Relaxed structures: amorphous Zr62Ni38

A learned potential made each cell by melting and quenching, and DFT then relaxed it at 0 K.

A cell of the glass, with its volume free (38 Ni and 62 Zr atoms), relaxed in r2SCAN:
100
Lattice="12.2 0 0 0 12.2 0 0 0 12.2" pbc="T T T"
Zr 1.927 5.942 0.263
Zr 11.725 8.215 0.456
Zr 5.762 10.707 0.528
Ni 9.097 7.157 0.556
Zr 10.792 5.208 0.683
Ni 11.031 10.632 0.773
Zr 8.309 2.732 1.146
Ni 5.868 1.265 1.174
Zr 3.978 3.336 1.221
Zr 4.484 7.675 1.23
Zr 10.971 0.871 1.302
Zr 8.818 9.657 1.474
Zr 7.097 5.524 1.602
Ni 3.521 10.242 1.606
Ni 1.857 8.296 1.698
Ni 1.594 1.488 1.915
Zr 1.105 11.104 2.047
Ni 10.852 3.083 2.137
Ni 1.097 4.068 2.096
Ni 7.053 8.075 2.057
Ni 0.229 6.57 2.363
Zr 7.66 0.063 2.66
Zr 4.072 0.264 2.824
Ni 4.937 4.963 3.035
Ni 11.949 8.966 2.991
Ni 8.997 4.485 3.056
Zr 9.666 7.205 3.28
Zr 2.583 5.96 3.366
Zr 6.136 2.728 3.484
Zr 10.504 11.035 3.685
Zr 2.937 9.111 3.791
Zr 5.87 10.001 3.77
Zr 2.635 2.861 3.939
Zr 11.589 4.655 3.92
Ni 8.301 9.457 3.961
Zr 5.817 7.134 4.1
Zr 12.137 1.47 4.208
Ni 2.059 0.126 4.358
Zr 9.219 2.181 4.436
Ni 6.026 0.171 4.755
Zr 0.33 7.514 5.06
Ni 10.369 9.001 5.194
Zr 7.717 4.748 5.322
Ni 4.021 1.484 5.475
Zr 4.623 4.547 5.587
Zr 0.773 10.403 5.64
Zr 8.273 11.494 5.819
Zr 3.688 11.162 6.111
Zr 1.625 4.751 6.181
Zr 10.275 5.999 6.195
Ni 5.313 8.932 6.169
Zr 7.921 8.194 6.3
Zr 6.326 1.916 6.475
Zr 3.237 7.587 6.462
Ni 5.915 6.412 6.568
Zr 11.313 3.143 6.748
Zr 1.599 1.456 6.987
Zr 11.147 12.168 6.992
Ni 3.665 3.102 7.293
Zr 10.764 9.066 7.628
Ni 1.407 8.909 7.717
Zr 8.863 2.508 7.942
Zr 6.095 10.645 8.018
Ni 3.847 5.551 8.097
Zr 0.304 6.546 8.103
Zr 8.274 5.664 8.213
Ni 3.834 9.564 8.432
Ni 6.943 0.868 8.628
Zr 4.008 0.988 8.686
Zr 5.786 7.539 8.698
Zr 5.756 3.842 8.895
Ni 8.169 8.817 8.884
Zr 1.715 11.173 8.906
Zr 8.965 11.472 8.904
Zr 2.153 4.084 9.321
Zr 10.942 4.31 9.64
Zr 2.831 7.352 9.644
Zr 11.213 1.351 9.77
Ni 1.664 1.53 9.9
Ni 0.417 8.386 9.966
Zr 10.06 7.295 10.15
Ni 4.436 11.106 10.289
Ni 8.331 2.166 10.406
Zr 11.436 10.541 10.431
Ni 6.963 10.466 10.475
Ni 0.316 5.995 10.705
Ni 4.809 8.774 10.758
Zr 5.969 1.104 10.92
Ni 3.761 2.866 10.881
Zr 8.125 4.809 10.938
Ni 9.219 9.55 11.119
Zr 4.793 5.533 11.17
Zr 7.09 7.909 11.502
Zr 2.418 9.615 11.629
Ni 10.299 2.8 11.739
Ni 0.616 0.051 11.762
Zr 8.737 12.149 11.793
Zr 3.065 0.481 11.929
Ni 6.141 3.474 11.907
Zr 0.844 2.915 12.049

A cell of the glass, with its volume free (38 Ni and 62 Zr atoms), relaxed in r2SCAN:
100
Lattice="12.2137 0 0 0 12.2137 0 0 0 12.2137" pbc="T T T"
Zr 7.82 0.53 0.055
Ni 1.013 11.4 0.097
Zr 8.672 4.155 0.252
Ni 4.878 10.84 0.308
Zr 4.97 1.796 0.495
Zr 9.475 7.383 0.52
Zr 2.583 9.474 0.461
Zr 11.046 0.358 0.639
Ni 9.417 10.364 0.628
Zr 4.225 6.675 0.808
Zr 11.723 3.809 1.113
Zr 7.081 9.558 1.117
Ni 9.413 2.142 1.625
Zr 1.857 1.744 1.65
Ni 1.796 4.893 1.811
Zr 11.561 9.483 1.824
Ni 3.194 11.831 1.871
Zr 4.243 3.95 2.302
Zr 6.902 6.148 2.352
Zr 1.896 7.304 2.466
Ni 0.47 11.919 2.498
Zr 5.663 11.882 2.629
Zr 6.982 2.519 2.714
Zr 4.751 8.831 2.721
Zr 11.251 6.43 2.929
Zr 8.932 11.98 2.897
Ni 4.288 1.64 3.415
Zr 1.975 10.159 3.51
Zr 9.205 4.253 3.564
Zr 9.157 8.903 3.632
Zr 11.394 1.931 3.675
Zr 1.77 3.906 4.228
Zr 4.233 6.115 4.236
Ni 12.013 8.656 4.163
Ni 6.872 10.203 4.228
Ni 8.495 6.559 4.379
Zr 2.251 0.727 4.642
Ni 6.529 4.865 4.559
Ni 11.595 4.444 4.707
Zr 11.371 11.27 4.743
Ni 3.447 8.556 4.947
Zr 7.076 0.467 5.315
Ni 7.865 2.933 5.346
Zr 6.289 7.892 5.287
Ni 9.662 1.059 5.418
Zr 1.37 7.26 5.457
Zr 4.478 10.819 5.574
Ni 8.918 10.78 5.612
Zr 4.94 3.004 5.68
Zr 10.669 6.752 5.877
Ni 8.518 8.452 6.111
Ni 3.044 5.286 6.23
Ni 11.056 9.289 6.298
Zr 10.145 3.401 6.61
Zr 1.443 10.296 6.632
Zr 0.367 1.397 6.673
Ni 2.554 2.891 6.726
Zr 7.869 5.52 6.774
Ni 5.437 5.843 6.904
Zr 0.666 4.76 7.173
Zr 6.999 10.235 7.544
Ni 5.755 0.365 7.572
Zr 3.828 7.949 7.553
Zr 7.488 2.301 7.85
Zr 9.826 12 7.753
Zr 3.252 0.569 7.861
Ni 6.837 7.735 8.061
Ni 10.223 5.895 8.183
Ni 4.372 10.441 8.161
Zr 9.645 8.593 8.303
Zr 3.751 4.664 8.495
Ni 11.827 10.219 8.457
Ni 11.279 2.469 8.618
Zr 0.384 7.563 8.564
Ni 6.356 4.361 8.848
Ni 8.894 4.022 9.153
Ni 7.858 0.266 9.416
Zr 1.518 2.682 9.378
Ni 5.282 6.507 9.443
Zr 2.345 9.936 9.649
Zr 0.181 0.058 9.727
Zr 4.965 2.272 9.721
Ni 1.436 5.294 9.731
Zr 8.022 6.311 9.964
Zr 5.69 11.623 10.135
Zr 11.233 4.757 10.242
Ni 10.426 7.237 10.352
Zr 9.85 1.974 10.527
Zr 2.869 7.091 10.505
Zr 8.194 9.675 10.531
Ni 7.3 2.736 10.647
Ni 9.895 11.583 10.572
Zr 5.247 8.771 10.681
Zr 11.559 9.536 11.026
Zr 2.949 0.355 11.177
Zr 5.709 4.753 11.547
Ni 0.461 1.964 11.584
Zr 2.626 4.018 11.82
Ni 6.947 7.111 12.108
Zr 0.384 6.762 12.174

A cell of the glass, with its volume free (38 Ni and 62 Zr atoms), relaxed in r2SCAN:
100
Lattice="12.2122 0 0 0 12.2122 0 0 0 12.2122" pbc="T T T"
Zr 5.584 0.697 0.15
Zr 2.975 2.736 0.121
Zr 10.06 0.444 0.418
Zr 0.324 5.635 0.433
Ni 10.063 6.672 0.373
Zr 9.229 3.994 0.457
Zr 6.03 9.851 0.508
Zr 12.062 2.734 0.731
Ni 7.405 7.728 0.747
Zr 9.313 9.48 0.746
Zr 3.212 11.239 1.001
Ni 7.661 11.751 1.129
Zr 0.157 10.609 1.179
Ni 7.024 5.256 1.314
Ni 1.438 0.963 1.656
Zr 4.758 4.538 1.908
Ni 3.967 9.018 1.877
Ni 3.935 1.522 2.195
Ni 9.658 2.18 2.249
Zr 2.661 6.795 2.182
Zr 6.914 2.308 2.336
Zr 11.743 7.846 2.415
Zr 8.746 6.732 2.648
Ni 1.755 9.213 2.688
Zr 1.814 3.773 2.794
Ni 7.706 9.391 2.879
Ni 10.479 10.416 2.864
Zr 5.688 7.639 2.994
Ni 8.57 4.213 3.1
Zr 5.382 11.511 3.077
Zr 11.168 4.653 3.177
Zr 11.599 0.768 3.316
Zr 8.468 11.928 3.503
Zr 2.395 0.213 4.013
Ni 3.705 5.471 4.252
Zr 4.139 2.822 4.511
Zr 6.519 4.554 4.541
Ni 11.126 7.095 4.73
Zr 3.347 9.333 4.707
Zr 0.179 9.844 4.763
Zr 9.473 2.448 4.867
Zr 9.429 8.969 4.899
Ni 7.375 7.303 4.989
Zr 1.499 6.631 5.162
Ni 10.278 11.469 5.196
Zr 6.436 1.126 5.342
Zr 1.02 2.906 5.382
Zr 9.276 5.489 5.607
Zr 6.571 9.991 5.589
Ni 4.32 11.61 5.661
Ni 11.797 4.97 5.761
Zr 4.952 7.015 6.025
Ni 1.893 11.175 6.26
Zr 12.072 0.488 6.549
Ni 6.882 5.421 6.894
Ni 1.288 8.906 6.858
Zr 3.13 1.312 7.001
Ni 8.315 3.372 6.99
Zr 8.822 0.382 7.092
Zr 3.262 4.573 7.09
Zr 10.955 3.311 7.546
Zr 11.53 7.113 7.478
Zr 8.105 7.611 7.594
Zr 10.407 10.063 7.712
Zr 5.907 2.924 7.759
Ni 5.507 8.809 7.797
Ni 0.91 5.104 8.012
Ni 7.872 10.09 7.962
Zr 3.446 10.292 8.037
Zr 5.928 11.866 8.083
Zr 2.625 7.343 8.227
Ni 9.38 5.4 8.293
Ni 1.387 12.081 8.694
Zr 5.37 6.132 9.029
Ni 7.4 4.555 9.076
Ni 3.798 3.397 9.342
Zr 11.005 0.367 9.441
Zr 1.195 2.748 9.369
Zr 0.619 9.611 9.472
Zr 8.711 2.499 9.715
Zr 3.716 0.912 9.926
Ni 6.44 1.224 9.973
Ni 0.661 6.943 10.029
Zr 6.724 8.844 10.033
Zr 11.104 5.115 10.114
Zr 10.003 8.237 10.09
Ni 4.126 8.547 10.174
Zr 8.235 11.457 10.385
Ni 5.105 10.916 10.467
Ni 11.115 2.589 10.633
Zr 2.775 5.365 10.63
Ni 2.706 10.624 10.584
Zr 7.942 6.156 10.964
Ni 10.827 10.553 11.007
Zr 5.861 3.682 11.15
Zr 1.093 0.297 11.316
Zr 2.201 8.384 11.859
Ni 11.81 8.316 11.959
Ni 7.9 1.726 12.078
Zr 5.038 6.875 12.102

A cell of the glass, with its volume free (38 Ni and 62 Zr atoms), relaxed in r2SCAN:
100
Lattice="12.197 0 0 0 12.197 0 0 0 12.197" pbc="T T T"
Ni 9.919 7.478 0.008
Zr 6.47 4.228 0.148
Zr 3.906 6.522 0.069
Ni 6.686 10.12 0.094
Ni 9.013 3.206 0.188
Zr 11.319 0.587 0.332
Zr 9.3 10.081 0.308
Zr 8.23 0.863 0.617
Zr 7.294 7.608 0.602
Zr 0.392 6.514 0.654
Ni 10.485 5.21 0.944
Zr 0.195 9.848 1.092
Ni 1.462 0.072 1.302
Ni 3.587 1.001 1.343
Ni 2.468 8.373 1.258
Zr 3.867 3.574 1.411
Zr 0.967 2.972 1.905
Zr 5.704 11.782 1.856
Zr 4.849 8.793 2.097
Ni 2.416 5.914 2.175
Zr 10.215 2.71 2.402
Zr 8.48 5.239 2.35
Ni 10.226 11.107 2.45
Zr 6.584 2.619 2.683
Zr 10.223 8.089 2.809
Zr 5.332 5.847 2.923
Ni 0.748 7.807 2.888
Zr 7.709 9.71 3.12
Zr 2.616 10.532 3.159
Zr 0.034 0.322 3.472
Zr 11.815 5.486 3.517
Ni 7.552 7.254 3.541
Zr 8.332 0.369 3.729
Ni 0.042 9.967 3.74
Zr 3.419 1.288 3.852
Zr 2.555 4.339 4.131
Zr 2.889 7.599 4.292
Ni 9.586 6.127 4.586
Ni 4.894 3.688 4.687
Zr 5.277 10.842 4.672
Zr 8.977 3.316 4.955
Ni 10.405 1.165 5.147
Zr 10.276 10.625 5.208
Zr 0.013 3.071 5.322
Zr 5.846 8.046 5.426
Zr 7.045 5.29 5.512
Zr 12.092 8.041 5.539
Ni 1.461 1.121 5.725
Zr 6.103 1.73 5.667
Ni 7.662 10.526 5.812
Zr 1.522 10.809 5.988
Ni 1.186 5.278 6.088
Zr 8.766 7.995 6.144
Ni 3.753 0.106 6.23
Zr 3.97 5.852 6.484
Zr 3.236 2.694 6.77
Zr 10.751 5.47 6.812
Zr 8.368 0.669 7.099
Ni 10.392 2.746 7.206
Zr 3.686 8.878 7.22
Ni 5.445 3.983 7.333
Zr 11.633 0.56 7.416
Zr 5.614 11.139 7.666
Ni 10.774 8.088 7.859
Zr 8.069 3.762 7.969
Zr 1.42 6.941 7.952
Ni 6.978 9.145 7.966
Zr 9.44 10.447 8.086
Ni 8.902 6.324 8.343
Zr 6.28 6.641 8.303
Zr 2.459 0.113 8.575
Zr 0.692 3.516 8.623
Zr 5.774 1.749 8.718
Zr 0.202 9.994 8.707
Ni 10.417 4.313 9.153
Ni 3.719 7.142 9.395
Ni 2.96 9.98 9.382
Ni 3.372 2.202 9.454
Ni 6.284 4.225 9.707
Zr 3.782 4.629 9.75
Zr 9.841 1.738 9.838
Ni 0.047 0.938 9.898
Zr 11.273 6.694 9.952
Zr 8.55 8.407 9.952
Ni 4.705 11.691 10.079
Zr 7.45 11.598 10.244
Ni 1.546 5.854 10.322
Zr 5.333 9.015 10.316
Ni 10.262 11.369 10.418
Ni 7.518 2.3 10.507
Ni 5.997 6.444 10.759
Zr 8.662 5.323 10.859
Zr 1.785 8.378 10.855
Ni 11.37 9.148 10.99
Ni 0.919 11.162 11.071
Zr 1.942 1.693 11.447
Zr 11.58 3.702 11.528
Zr 5.261 1.488 11.69
Ni 1.995 4.366 12.058
Zr 3.237 10.805 12.166

A cell of the glass, with its volume free (38 Ni and 62 Zr atoms), relaxed in r2SCAN:
100
Lattice="12.2184 0 0 0 12.2184 0 0 0 12.2184" pbc="T T T"
Ni 9.067 6.545 0.181
Zr 6.819 5.291 0.329
Ni 3.626 1.719 0.362
Zr 4.341 10.975 0.421
Ni 9.307 4.018 0.651
Zr 6.897 8.307 1.139
Ni 3.678 5.385 1.199
Zr 11.264 5.439 1.226
Zr 11.344 1.853 1.296
Ni 8.78 0.52 1.481
Ni 3.949 8.57 1.64
Ni 0.182 11.379 1.788
Zr 1.561 3.671 1.942
Zr 11.659 8.609 1.927
Ni 9.398 7.805 2.15
Zr 7.716 2.837 2.247
Zr 2.446 0.656 2.305
Zr 4.662 3.245 2.273
Zr 1.945 6.911 2.321
Zr 8.964 10.431 2.439
Zr 6.044 0.315 2.543
Zr 2.064 9.928 2.914
Zr 5.331 6.675 2.963
Zr 8.478 5.757 3.086
Zr 5.293 9.907 3.511
Ni 11.352 6.267 3.61
Ni 0.688 2.141 3.716
Ni 7.482 8.406 3.67
Zr 11.024 0.265 3.758
Zr 10.579 3.345 3.78
Ni 3.317 5.206 3.839
Ni 8.608 1.153 3.883
Ni 11.613 10.152 3.958
Ni 3.507 8.082 4.171
Ni 4.04 0.065 4.389
Zr 3.202 2.543 4.784
Ni 8.199 3.657 4.784
Zr 9.714 8.369 4.843
Zr 0.979 4.835 4.896
Zr 5.63 4.588 5.13
Zr 0.642 8.172 5.144
Zr 1.603 11.769 5.164
Zr 6.436 1.654 5.315
Zr 8.038 11.154 5.296
Ni 7.667 6.186 5.477
Zr 10.325 5.581 5.882
Zr 6.138 8.234 5.917
Ni 5.643 11.181 5.89
Zr 0.489 1.961 6.211
Zr 3.19 6.666 6.298
Zr 3.365 9.764 6.29
Zr 9.583 1.699 6.352
Zr 11.251 10.779 6.586
Ni 0.466 6.229 7.04
Ni 8.882 9.513 7.054
Zr 4.141 0.613 7.168
Ni 10.996 8.112 7.177
Ni 5.192 3.054 7.279
Zr 7.892 4.175 7.34
Ni 5.684 5.933 7.304
Zr 2.72 3.684 7.675
Ni 9.01 11.857 7.674
Zr 8.387 7.204 7.771
Zr 11.357 3.765 8.03
Zr 6.707 10.436 8.275
Zr 1.463 12.171 8.343
Zr 1.093 8.804 8.35
Zr 6.945 1.505 8.554
Ni 10.722 6.346 8.709
Zr 4.562 8.05 8.662
Ni 3.443 5.813 8.983
Ni 9.246 2.606 9.111
Zr 11.04 0.757 9.222
Ni 1.178 2.473 9.34
Zr 0.939 5.754 9.443
Zr 9.981 9.872 9.354
Zr 5.577 4.731 9.525
Zr 3.452 10.662 9.67
Zr 3.898 1.633 9.948
Ni 8.469 12.106 9.928
Ni 0.192 10.665 9.982
Ni 5.717 11.933 10.092
Zr 9.246 4.993 10.297
Ni 2.328 7.661 10.275
Zr 7.435 7.726 10.488
Ni 7.289 3.302 10.678
Ni 5.568 9.478 10.815
Zr 11.84 3.462 11.046
Zr 11.247 7.654 11.077
Zr 2.683 4.107 11.285
Zr 1.38 0.61 11.537
Zr 9.135 1.731 11.53
Zr 4.379 7.208 11.716
Zr 7.599 10.858 11.848
Ni 5.02 3.701 11.866
Zr 1.641 9.397 11.98
Zr 6.155 1.391 12.059
Ni 1.172 6.224 12.148
Zr 10.889 11.083 12.084
Ni 9.326 8.977 12.203

A cell of the glass, with its volume free (38 Ni and 62 Zr atoms), relaxed in r2SCAN:
100
Lattice="12.2076 0 0 0 12.2076 0 0 0 12.2076" pbc="T T T"
Ni 6.257 1.322 0.091
Zr 7.114 10.819 0.322
Zr 4.007 8.781 0.383
Zr 11.757 6.431 0.457
Zr 8.648 6.103 0.641
Zr 12.05 11.819 0.716
Zr 3.462 11.993 0.694
Zr 2.524 5.286 0.975
Zr 4.557 2.992 1.068
Zr 1.454 2.254 1.157
Zr 8.902 0.997 1.342
Ni 1.862 7.67 1.432
Ni 2.009 10.152 1.623
Zr 5.54 6.358 1.77
Ni 9.573 10.594 1.764
Zr 10.057 3.901 2.006
Ni 0.331 4.234 2.148
Ni 5.586 9.628 2.092
Ni 11.367 1.699 2.264
Zr 11.835 9.106 2.251
Zr 7.929 8.553 2.436
Zr 6.01 0.517 2.581
Zr 7.187 3.657 2.636
Ni 3.506 1.372 2.852
Ni 3.932 11.144 3.215
Ni 7.849 11.246 3.227
Ni 7.742 6.014 3.353
Ni 3.534 6.209 3.364
Zr 10.258 6.759 3.507
Zr 0.957 6.207 3.628
Zr 3.076 8.74 3.568
Zr 10.795 11.906 3.639
Zr 1.536 12.05 3.584
Ni 5.322 2.735 4.041
Zr 2.848 3.573 3.953
Ni 5.764 7.587 3.952
Zr 8.63 1.575 4.36
Zr 11.941 2.89 4.541
Zr 5.861 9.968 4.688
Zr 9.232 9.911 4.852
Zr 5.585 5.193 4.986
Zr 0.071 9.383 5.203
Zr 4.504 0.64 5.265
Zr 9.098 4.424 5.388
Ni 7.068 11.991 5.596
Ni 2.056 1.595 5.655
Ni 3.024 5.586 5.684
Zr 7.863 7.248 5.703
Ni 1.897 7.743 5.789
Zr 2.744 10.661 6.103
Ni 10.137 2.047 6.313
Ni 4.074 3.219 6.322
Zr 11.737 6.385 6.303
Zr 12.09 0.142 6.409
Zr 4.325 7.833 6.406
Zr 6.68 2.626 6.471
Ni 7.5 9.549 6.852
Zr 1.597 3.949 7.019
Ni 11.237 3.896 7.236
Zr 8.942 12.119 7.227
Ni 7.154 5.031 7.358
Ni 9.564 5.906 7.479
Zr 10.116 8.802 7.589
Zr 5.295 10.721 7.68
Ni 2.111 6.353 7.933
Ni 0.856 1.802 8.049
Ni 6.65 0.687 8.141
Zr 3.424 1.212 8.085
Zr 4.493 5.204 8.075
Zr 1.154 8.753 8.128
Ni 1.407 11.463 8.279
Zr 6.489 7.649 8.528
Ni 10.784 1.412 8.642
Zr 9.141 3.511 8.741
Ni 3.928 8.112 8.922
Zr 12 5.733 9.312
Zr 5.891 2.825 9.531
Ni 12.028 3.251 9.548
Zr 11.174 11.25 9.538
Zr 8.096 10.118 9.553
Ni 7.166 5.284 9.821
Zr 9.163 6.767 9.814
Ni 11.393 8.282 9.818
Zr 2.981 10.39 9.959
Zr 8.423 0.809 10.215
Zr 2.548 3.807 10.215
Ni 5.382 9.48 10.316
Zr 5.461 12.092 10.336
Zr 1.383 0.94 10.48
Zr 2.444 6.92 10.546
Ni 3.819 1.74 11.076
Ni 10.219 4.677 11.115
Zr 5.082 5.344 11.227
Zr 10.886 2.225 11.531
Zr 6.884 7.94 11.547
Zr 0.78 9.254 11.622
Ni 0.474 4.273 11.699
Ni 9.763 11.507 11.713
Zr 7.806 3.385 11.78
Zr 9.893 8.968 11.956
